Relaxed crystal structures

Ca5Ni2O8 (Immm), relaxed in r2SCAN+U:
{"group": "Immm", "cell": {"a": 6.398, "b": 6.605, "c": 9.168}, "sites": [["Ni", "2a", 0, 0, 0], ["Ni", "2b", 0.5, 0, 0], ["Ca", "2d", 0, 0.5, 0], ["Ca", "8k", 0.25, 0.25, 0.25], ["O", "4i", 0, 0, 0.2113], ["O", "8n", 0.222, 0.2028, 0], ["O", "4j", 0.5, 0, 0.2456]]}

Ni3O2(BO3) (P2/m), relaxed in r2SCAN+U:
{"group": "P2/m", "cell": {"a": 10.511, "b": 2.953, "c": 5.309, "beta": 95.16}, "sites": [["Ni", "1a", 0, 0, 0], ["Ni", "1f", 0, 0.5, 0.5], ["Ni", "1d", 0.5, 0, 0], ["Ni", "1g", 0.5, 0, 0.5], ["Ni", "2n", 0.2766, 0.5, 0.2099], ["B", "2m", 0.2377, 0, 0.7039], ["O", "2n", 0.47, 0.5, 0.2448], ["O", "2n", 0.0881, 0.5, 0.1766], ["O", "2m", 0.1063, 0, 0.6846], ["O", "2m", 0.301, 0, 0.4881], ["O", "2m", 0.3027, 0, 0.9404]]}

Cd5Ni2O8 (Immm), relaxed in r2SCAN+U:
{"group": "Immm", "cell": {"a": 6.311, "b": 6.538, "c": 9.113}, "sites": [["Ni", "2a", 0, 0, 0], ["Ni", "2b", 0.5, 0, 0], ["Cd", "2d", 0, 0.5, 0], ["Cd", "8k", 0.25, 0.25, 0.25], ["O", "4i", 0, 0, 0.2075], ["O", "8n", 0.219, 0.2019, 0], ["O", "4j", 0.5, 0, 0.2357]]}

Na2Ni3O6 (C2/m), relaxed in HSE06:
{"group": "C2/m", "cell": {"a": 4.909, "b": 8.598, "c": 5.619, "beta": 106.25}, "sites": [["Na", "4h", 0, 0.3381, 0.5], ["Ni", "2b", 0, 0.5, 0], ["Ni", "4g", 0, 0.1657, 0], ["O", "4i", 0.2038, 0, 0.1839], ["O", "8j", 0.2353, 0.3192, 0.1828]]}
